Relaxed structures from a DFT study of CH3F adsorbed on Al-terminated γ-TiAl(110)

They can include metastable forms and reference structures, such as a clean host or a free molecule. Learned potentials proposed many of the starting structures, and made any amorphous part.

A slab (Al48CFH3Ti36), relaxed in rev-vdW-DF2 with the first 48 atoms held:
89
Lattice="12.1905 0 0 -4.0635 11.2331 0 0 0 25" pbc="T T F"
Al 0 1.404 6
Al 4.064 1.404 6
Al 8.127 1.404 6
Al 0 4.212 6
Al 4.064 4.212 6
Al 8.127 4.212 6
Al 0 7.021 6
Al 4.064 7.021 6
Al 8.127 7.021 6
Al 0 9.829 6
Al 4.064 9.829 6
Al 8.127 9.829 6
Ti 2.032 0 7.404
Ti 6.095 0 7.404
Ti 10.159 0 7.404
Ti 2.032 2.808 7.404
Ti 6.095 2.808 7.404
Ti 10.159 2.808 7.404
Ti -2.032 5.617 7.404
Ti 2.032 5.617 7.404
Ti 6.095 5.617 7.404
Ti -2.032 8.425 7.404
Ti 2.032 8.425 7.404
Ti 6.095 8.425 7.404
Al 0 1.404 8.808
Al 4.064 1.404 8.808
Al 8.127 1.404 8.808
Al 0 4.212 8.808
Al 4.064 4.212 8.808
Al 8.127 4.212 8.808
Al 0 7.021 8.808
Al 4.064 7.021 8.808
Al 8.127 7.021 8.808
Al 0 9.829 8.808
Al 4.064 9.829 8.808
Al 8.127 9.829 8.808
Ti 2.032 0 10.212
Ti 6.095 0 10.212
Ti 10.159 0 10.212
Ti 2.032 2.808 10.212
Ti 6.095 2.808 10.212
Ti 10.159 2.808 10.212
Ti -2.032 5.617 10.212
Ti 2.032 5.617 10.212
Ti 6.095 5.617 10.212
Ti -2.032 8.425 10.212
Ti 2.032 8.425 10.212
Ti 6.095 8.425 10.212
Al 0.002 1.403 11.635
Al 4.064 1.407 11.633
Al 8.125 1.399 11.639
Al -0.001 4.211 11.634
Al 4.065 4.216 11.636
Al 8.126 4.21 11.635
Al 0 7.018 11.633
Al 4.062 7.025 11.639
Al 8.128 7.022 11.636
Al -0.001 9.829 11.632
Al 4.061 9.829 11.641
Al 8.131 9.829 11.637
Ti 2.044 -0.001 13.049
Ti 2.03 2.814 13.043
Ti 6.097 2.808 13.049
Ti 10.159 2.803 13.048
Ti 2.033 5.619 13.048
Ti 6.099 5.619 13.049
Ti 10.154 5.612 13.042
Ti -2.019 8.426 13.049
Ti 2.01 8.429 13.059
Ti 6.104 8.428 13.054
Ti 2.009 11.229 13.059
Ti 6.105 11.229 13.054
Al 0.008 1.404 14.367
Al 4.056 1.417 14.357
Al 8.126 1.397 14.366
Al -0.002 4.211 14.363
Al 4.064 4.217 14.364
Al 8.129 4.209 14.367
Al -0.009 7.009 14.356
Al 4.063 7.027 14.367
Al 8.135 7.022 14.368
Al -0.017 9.829 14.428
Al 4.06 9.829 14.364
Al 8.145 9.829 14.374
F 0.041 9.828 16.669
H 1.843 8.961 17.123
H 1.816 10.769 17.081
C 1.283 9.863 17.394
H 1.014 9.883 18.455

A slab (Al48CFH3Ti36), relaxed in rev-vdW-DF2 with the first 48 atoms held:
89
Lattice="12.1905 0 0 -4.0635 11.2331 0 0 0 25" pbc="T T F"
Al 0 1.404 6
Al 4.064 1.404 6
Al 8.127 1.404 6
Al 0 4.212 6
Al 4.064 4.212 6
Al 8.127 4.212 6
Al 0 7.021 6
Al 4.064 7.021 6
Al 8.127 7.021 6
Al 0 9.829 6
Al 4.064 9.829 6
Al 8.127 9.829 6
Ti 2.032 0 7.404
Ti 6.095 0 7.404
Ti 10.159 0 7.404
Ti 2.032 2.808 7.404
Ti 6.095 2.808 7.404
Ti 10.159 2.808 7.404
Ti -2.032 5.617 7.404
Ti 2.032 5.617 7.404
Ti 6.095 5.617 7.404
Ti -2.032 8.425 7.404
Ti 2.032 8.425 7.404
Ti 6.095 8.425 7.404
Al 0 1.404 8.808
Al 4.064 1.404 8.808
Al 8.127 1.404 8.808
Al 0 4.212 8.808
Al 4.064 4.212 8.808
Al 8.127 4.212 8.808
Al 0 7.021 8.808
Al 4.064 7.021 8.808
Al 8.127 7.021 8.808
Al 0 9.829 8.808
Al 4.064 9.829 8.808
Al 8.127 9.829 8.808
Ti 2.032 0 10.212
Ti 6.095 0 10.212
Ti 10.159 0 10.212
Ti 2.032 2.808 10.212
Ti 6.095 2.808 10.212
Ti 10.159 2.808 10.212
Ti -2.032 5.617 10.212
Ti 2.032 5.617 10.212
Ti 6.095 5.617 10.212
Ti -2.032 8.425 10.212
Ti 2.032 8.425 10.212
Ti 6.095 8.425 10.212
Al -0.003 1.404 11.641
Al 4.068 1.404 11.637
Al 8.126 1.404 11.632
Al -0.002 4.207 11.639
Al 4.065 4.211 11.636
Al 8.128 4.215 11.633
Al -0.001 7.018 11.635
Al 4.063 7.02 11.634
Al 8.128 7.024 11.636
Al 0.002 9.83 11.636
Al 4.063 9.827 11.633
Al 8.126 9.833 11.639
Ti 6.107 0.001 13.049
Ti 6.108 2.808 13.049
Ti -2.03 5.616 13.048
Ti 2.032 5.611 13.048
Ti 6.094 5.622 13.043
Ti -2.027 8.428 13.049
Ti 2.026 8.42 13.042
Ti 6.096 8.427 13.048
Ti 2.041 0.004 13.054
Ti 10.137 0.004 13.059
Ti 2.042 2.804 13.054
Ti 10.136 2.804 13.059
Al -0.003 1.404 14.364
Al 4.082 1.405 14.374
Al 8.11 1.404 14.429
Al -0.001 4.205 14.367
Al 4.072 4.213 14.367
Al 8.12 4.225 14.358
Al 0.001 7.018 14.367
Al 4.061 7.019 14.363
Al 8.128 7.026 14.364
Al 0.008 9.83 14.368
Al 4.054 9.817 14.356
Al 8.127 9.835 14.366
F 8.172 1.398 16.671
H 9.942 0.449 17.088
H 9.979 2.257 17.114
C 9.414 1.361 17.393
H 9.147 1.351 18.455

A slab (Al48CFH3Ti36), relaxed in rev-vdW-DF2 with the first 48 atoms held:
89
Lattice="12.1905 0 0 -4.0635 11.2331 0 0 0 25" pbc="T T F"
Al 0 1.404 6
Al 4.064 1.404 6
Al 8.127 1.404 6
Al 0 4.212 6
Al 4.064 4.212 6
Al 8.127 4.212 6
Al 0 7.021 6
Al 4.064 7.021 6
Al 8.127 7.021 6
Al 0 9.829 6
Al 4.064 9.829 6
Al 8.127 9.829 6
Ti 2.032 0 7.404
Ti 6.095 0 7.404
Ti 10.159 0 7.404
Ti 2.032 2.808 7.404
Ti 6.095 2.808 7.404
Ti 10.159 2.808 7.404
Ti -2.032 5.617 7.404
Ti 2.032 5.617 7.404
Ti 6.095 5.617 7.404
Ti -2.032 8.425 7.404
Ti 2.032 8.425 7.404
Ti 6.095 8.425 7.404
Al 0 1.404 8.808
Al 4.064 1.404 8.808
Al 8.127 1.404 8.808
Al 0 4.212 8.808
Al 4.064 4.212 8.808
Al 8.127 4.212 8.808
Al 0 7.021 8.808
Al 4.064 7.021 8.808
Al 8.127 7.021 8.808
Al 0 9.829 8.808
Al 4.064 9.829 8.808
Al 8.127 9.829 8.808
Ti 2.032 0 10.212
Ti 6.095 0 10.212
Ti 10.159 0 10.212
Ti 2.032 2.808 10.212
Ti 6.095 2.808 10.212
Ti 10.159 2.808 10.212
Ti -2.032 5.617 10.212
Ti 2.032 5.617 10.212
Ti 6.095 5.617 10.212
Ti -2.032 8.425 10.212
Ti 2.032 8.425 10.212
Ti 6.095 8.425 10.212
Al -0.001 1.403 11.634
Al 4.065 1.407 11.636
Al 8.126 1.402 11.635
Al 0 4.21 11.633
Al 4.063 4.217 11.639
Al 8.128 4.213 11.636
Al -0.001 7.021 11.632
Al 4.061 7.021 11.641
Al 8.131 7.02 11.637
Al 0.001 9.832 11.633
Al 4.061 9.824 11.639
Al 8.129 9.828 11.635
Ti 2.03 0.005 13.043
Ti 6.097 -0.001 13.049
Ti 2.033 2.81 13.048
Ti 6.099 2.811 13.049
Ti 10.154 2.804 13.043
Ti -2.019 5.617 13.049
Ti -2.019 8.424 13.049
Ti 6.095 11.228 13.048
Ti 2.01 5.621 13.059
Ti 6.105 5.62 13.054
Ti 2.009 8.42 13.059
Ti 6.106 8.421 13.053
Al -0.002 1.402 14.363
Al 4.064 1.409 14.364
Al 8.129 1.401 14.367
Al -0.009 4.2 14.357
Al 4.063 4.218 14.367
Al 8.135 4.213 14.368
Al -0.017 7.02 14.429
Al 4.06 7.02 14.364
Al 8.145 7.021 14.374
Al -0.007 9.841 14.357
Al 4.063 9.821 14.366
Al 8.135 9.829 14.367
F 0.045 7.016 16.674
H 1.868 6.181 17.099
H 1.797 7.988 17.105
C 1.287 7.062 17.395
H 1.022 7.048 18.457

A slab (Al48CFH3Ti36), relaxed in rev-vdW-DF2 with the first 48 atoms held:
89
Lattice="12.1905 0 0 -4.0635 11.2331 0 0 0 25" pbc="T T F"
Al 0 1.404 6
Al 4.064 1.404 6
Al 8.127 1.404 6
Al 0 4.212 6
Al 4.064 4.212 6
Al 8.127 4.212 6
Al 0 7.021 6
Al 4.064 7.021 6
Al 8.127 7.021 6
Al 0 9.829 6
Al 4.064 9.829 6
Al 8.127 9.829 6
Ti 2.032 0 7.404
Ti 6.095 0 7.404
Ti 10.159 0 7.404
Ti 2.032 2.808 7.404
Ti 6.095 2.808 7.404
Ti 10.159 2.808 7.404
Ti -2.032 5.617 7.404
Ti 2.032 5.617 7.404
Ti 6.095 5.617 7.404
Ti -2.032 8.425 7.404
Ti 2.032 8.425 7.404
Ti 6.095 8.425 7.404
Al 0 1.404 8.808
Al 4.064 1.404 8.808
Al 8.127 1.404 8.808
Al 0 4.212 8.808
Al 4.064 4.212 8.808
Al 8.127 4.212 8.808
Al 0 7.021 8.808
Al 4.064 7.021 8.808
Al 8.127 7.021 8.808
Al 0 9.829 8.808
Al 4.064 9.829 8.808
Al 8.127 9.829 8.808
Ti 2.032 0 10.212
Ti 6.095 0 10.212
Ti 10.159 0 10.212
Ti 2.032 2.808 10.212
Ti 6.095 2.808 10.212
Ti 10.159 2.808 10.212
Ti -2.032 5.617 10.212
Ti 2.032 5.617 10.212
Ti 6.095 5.617 10.212
Ti -2.032 8.425 10.212
Ti 2.032 8.425 10.212
Ti 6.095 8.425 10.212
Al -0.001 1.404 11.632
Al 4.061 1.404 11.641
Al 8.131 1.404 11.637
Al 0.001 4.215 11.633
Al 4.061 4.208 11.639
Al 8.129 4.211 11.635
Al 0.001 7.024 11.636
Al 4.063 7.019 11.635
Al 8.126 7.02 11.634
Al -0.001 9.833 11.639
Al 4.065 9.83 11.636
Al 8.127 9.827 11.633
Ti 10.171 0.001 13.05
Ti 10.171 2.808 13.049
Ti -2.033 5.622 13.043
Ti 2.033 5.616 13.049
Ti 6.096 5.611 13.048
Ti -2.031 8.427 13.048
Ti 2.036 8.428 13.049
Ti 6.09 8.42 13.043
Ti 2.01 0.005 13.059
Ti 6.104 0.004 13.054
Ti 2.009 2.804 13.059
Ti 6.105 2.804 13.053
Al -0.017 1.404 14.428
Al 4.06 1.404 14.364
Al 8.145 1.405 14.374
Al -0.007 4.225 14.357
Al 4.062 4.205 14.366
Al 8.135 4.213 14.367
Al 0.001 7.026 14.364
Al 4.065 7.018 14.367
Al 8.125 7.019 14.363
Al 0 9.835 14.367
Al 4.072 9.83 14.368
Al 8.118 9.818 14.357
F 0.048 1.405 16.673
H 1.849 0.539 17.129
H 1.826 2.346 17.071
C 1.291 1.445 17.393
H 1.026 1.476 18.455

A slab (Al48CFH3Ti36), relaxed in rev-vdW-DF2 with the first 48 atoms held:
89
Lattice="12.1905 0 0 -4.0635 11.2331 0 0 0 25" pbc="T T F"
Al 0 1.404 6
Al 4.064 1.404 6
Al 8.127 1.404 6
Al 0 4.212 6
Al 4.064 4.212 6
Al 8.127 4.212 6
Al 0 7.021 6
Al 4.064 7.021 6
Al 8.127 7.021 6
Al 0 9.829 6
Al 4.064 9.829 6
Al 8.127 9.829 6
Ti 2.032 0 7.404
Ti 6.095 0 7.404
Ti 10.159 0 7.404
Ti 2.032 2.808 7.404
Ti 6.095 2.808 7.404
Ti 10.159 2.808 7.404
Ti -2.032 5.617 7.404
Ti 2.032 5.617 7.404
Ti 6.095 5.617 7.404
Ti -2.032 8.425 7.404
Ti 2.032 8.425 7.404
Ti 6.095 8.425 7.404
Al 0 1.404 8.808
Al 4.064 1.404 8.808
Al 8.127 1.404 8.808
Al 0 4.212 8.808
Al 4.064 4.212 8.808
Al 8.127 4.212 8.808
Al 0 7.021 8.808
Al 4.064 7.021 8.808
Al 8.127 7.021 8.808
Al 0 9.829 8.808
Al 4.064 9.829 8.808
Al 8.127 9.829 8.808
Ti 2.032 0 10.212
Ti 6.095 0 10.212
Ti 10.159 0 10.212
Ti 2.032 2.808 10.212
Ti 6.095 2.808 10.212
Ti 10.159 2.808 10.212
Ti -2.032 5.617 10.212
Ti 2.032 5.617 10.212
Ti 6.095 5.617 10.212
Ti -2.032 8.425 10.212
Ti 2.032 8.425 10.212
Ti 6.095 8.425 10.212
Al 0 1.405 11.637
Al 4.064 1.404 11.637
Al 8.127 1.403 11.635
Al 0 4.212 11.636
Al 4.064 4.212 11.636
Al 8.127 4.213 11.634
Al 0 7.02 11.637
Al 4.063 7.02 11.637
Al 8.127 7.022 11.635
Al 0 9.829 11.637
Al 4.063 9.828 11.636
Al 8.127 9.83 11.636
Ti 10.158 -0.001 13.049
Ti 6.099 2.807 13.046
Ti 10.153 2.807 13.046
Ti 6.1 5.617 13.046
Ti 10.154 5.617 13.046
Ti -2.032 8.426 13.049
Ti 6.096 8.426 13.049
Ti 2.032 11.231 13.049
Ti 2.033 0.002 13.051
Ti 2.033 2.81 13.052
Ti 2.032 5.615 13.052
Ti 2.031 8.422 13.051
Al -0.003 1.406 14.369
Al 4.068 1.405 14.369
Al 8.126 1.402 14.37
Al -0.008 4.212 14.362
Al 4.072 4.213 14.364
Al 8.126 4.212 14.37
Al -0.003 7.019 14.37
Al 4.067 7.019 14.37
Al 8.127 7.022 14.37
Al 0 9.829 14.371
Al 4.064 9.827 14.37
Al 8.127 9.831 14.371
H 2.192 4.955 17.299
H 2.437 3.169 17.354
H 0.802 3.862 17.652
C 1.884 4.017 17.785
F 2.164 4.097 19.15
